Relaxed structures: Hf4BN3

In Hf4BN3, every Hf atom was replaced by Ti or Zr. Each began in the structure of Hf4BN3, and the atoms and the lattice relaxed within its symmetry.

Hf4BN3 (Pm-3m), relaxed in LDA (GPAW):
{"group": "Pm-3m", "cell": {"a": 4.53}, "sites": [["B", "1b", 0.5, 0.5, 0.5], ["Hf", "1a", 0, 0, 0], ["Hf", "3c", 0, 0.5, 0.5], ["N", "3d", 0, 0, 0.5]]}

Hf4BN3 (Pm-3m), relaxed in OFR2 (VASP):
{"group": "Pm-3m", "cell": {"a": 4.567}, "sites": [["B", "1b", 0.5, 0.5, 0.5], ["Hf", "1a", 0, 0, 0], ["Hf", "3c", 0, 0.5, 0.5], ["N", "3d", 0, 0, 0.5]]}

Ti4BN3 (Pm-3m), relaxed in PBEsol (VASP):
{"group": "Pm-3m", "cell": {"a": 4.261}, "sites": [["B", "1b", 0.5, 0.5, 0.5], ["N", "3d", 0, 0, 0.5], ["Ti", "1a", 0, 0, 0], ["Ti", "3c", 0, 0.5, 0.5]]}

Ti4BN3 (Pm-3m), relaxed in LDA (GPAW):
{"group": "Pm-3m", "cell": {"a": 4.23}, "sites": [["B", "1b", 0.5, 0.5, 0.5], ["N", "3d", 0, 0, 0.5], ["Ti", "1a", 0, 0, 0], ["Ti", "3c", 0, 0.5, 0.5]]}

Ti4BN3 (Pm-3m), relaxed in OFR2 (VASP):
{"group": "Pm-3m", "cell": {"a": 4.28}, "sites": [["B", "1b", 0.5, 0.5, 0.5], ["N", "3d", 0, 0, 0.5], ["Ti", "1a", 0, 0, 0], ["Ti", "3c", 0, 0.5, 0.5]]}

Zr4BN3 (Pm-3m), relaxed in LDA (GPAW):
{"group": "Pm-3m", "cell": {"a": 4.578}, "sites": [["B", "1b", 0.5, 0.5, 0.5], ["N", "3d", 0, 0, 0.5], ["Zr", "1a", 0, 0, 0], ["Zr", "3c", 0, 0.5, 0.5]]}

Ti4BN3 (Pm-3m), held on the lattice of Hf4BN3, relaxed in r2SCAN (VASP):
{"group": "Pm-3m", "cell": {"a": 4.58}, "sites": [["B", "1b", 0.5, 0.5, 0.5], ["N", "3d", 0, 0, 0.5], ["Ti", "1a", 0, 0, 0], ["Ti", "3c", 0, 0.5, 0.5]]}

Ti4BN3 (Pm-3m), held on the lattice of Hf4BN3, relaxed in PBEsol (VASP):
{"group": "Pm-3m", "cell": {"a": 4.556}, "sites": [["B", "1b", 0.5, 0.5, 0.5], ["N", "3d", 0, 0, 0.5], ["Ti", "1a", 0, 0, 0], ["Ti", "3c", 0, 0.5, 0.5]]}

Ti4BN3 (Pm-3m), held on the lattice of Hf4BN3, relaxed in LDA (GPAW):
{"group": "Pm-3m", "cell": {"a": 4.53}, "sites": [["B", "1b", 0.5, 0.5, 0.5], ["N", "3d", 0, 0, 0.5], ["Ti", "1a", 0, 0, 0], ["Ti", "3c", 0, 0.5, 0.5]]}

Ti4BN3 (Pm-3m), held on the lattice of Hf4BN3, relaxed in OFR2 (VASP):
{"group": "Pm-3m", "cell": {"a": 4.567}, "sites": [["B", "1b", 0.5, 0.5, 0.5], ["N", "3d", 0, 0, 0.5], ["Ti", "1a", 0, 0, 0], ["Ti", "3c", 0, 0.5, 0.5]]}
